Relaxed surfaces of In3Sb2Te2Cs (I-4m2)

Miller indices refer to the conventional cell with roughly a = 4.5 Å, c = 28.9 Å. A slab's termination, or an adsorbate's site, needn't be the most stable one. Unless it was free, the lattice is the bulk crystal's, which may come from another functional.

A (001) slab (1 Cs, 3 In, 2 Sb and 2 Te atoms), relaxed in r2SCAN+rVV10 with the first 3 atoms held:
8
Lattice="4.5525 0 0 0 4.5525 0 0 0 28.5709" pbc="T T F"
In 0 0 13.174
Sb 0 2.276 14.822
In 2.276 2.276 16.466
Te 0 2.276 8.247
In 2.276 2.276 9.844
Sb 2.276 0 11.564
Te 2.276 0 18.261
Cs 0 2.276 20.053

A (1 1 10) slab (5 Cs, 15 In, 10 Sb and 10 Te atoms), relaxed in r2SCAN+rVV10:
40
Lattice="6.4382 0 0 0 21.6066 0 0 0 25.9526" pbc="T T F"
Sb 4.592 0.193 8.114
Te 4.594 17.161 8.209
Sb 4.754 4.757 8.366
Cs 4.862 13.293 8.8
In 5.897 19.489 8.924
In 6.052 2.395 9.09
Te 5.305 9.42 9.159
In 6.215 6.903 9.404
Te 1.572 14.63 10.358
In 3.134 16.947 10.586
In 3.294 21.604 10.646
Sb 1.604 19.319 10.698
Sb 1.72 2.31 10.915
In 3.453 4.566 10.897
Cs 1.949 10.702 10.903
Te 1.889 6.884 11.234
Te 4.966 12.321 12.649
In 0.079 14.65 12.746
Sb 4.798 16.907 12.889
Cs 5.086 8.43 12.976
In 6.385 19.233 12.976
Sb 4.798 21.559 13.064
In 0.079 2.209 13.206
Te 4.966 4.538 13.303
Te 1.889 9.975 14.718
Cs 1.949 6.157 15.05
Sb 1.72 14.549 15.038
In 3.453 12.293 15.056
In 3.294 16.862 15.306
Sb 1.604 19.147 15.254
In 3.134 21.519 15.367
Te 1.572 2.229 15.594
In 6.215 9.956 16.549
Te 5.305 7.439 16.794
In 6.052 14.465 16.863
In 5.897 18.977 17.028
Cs 4.862 3.566 17.152
Sb 4.754 12.103 17.586
Te 4.594 21.305 17.743
Sb 4.592 16.666 17.839
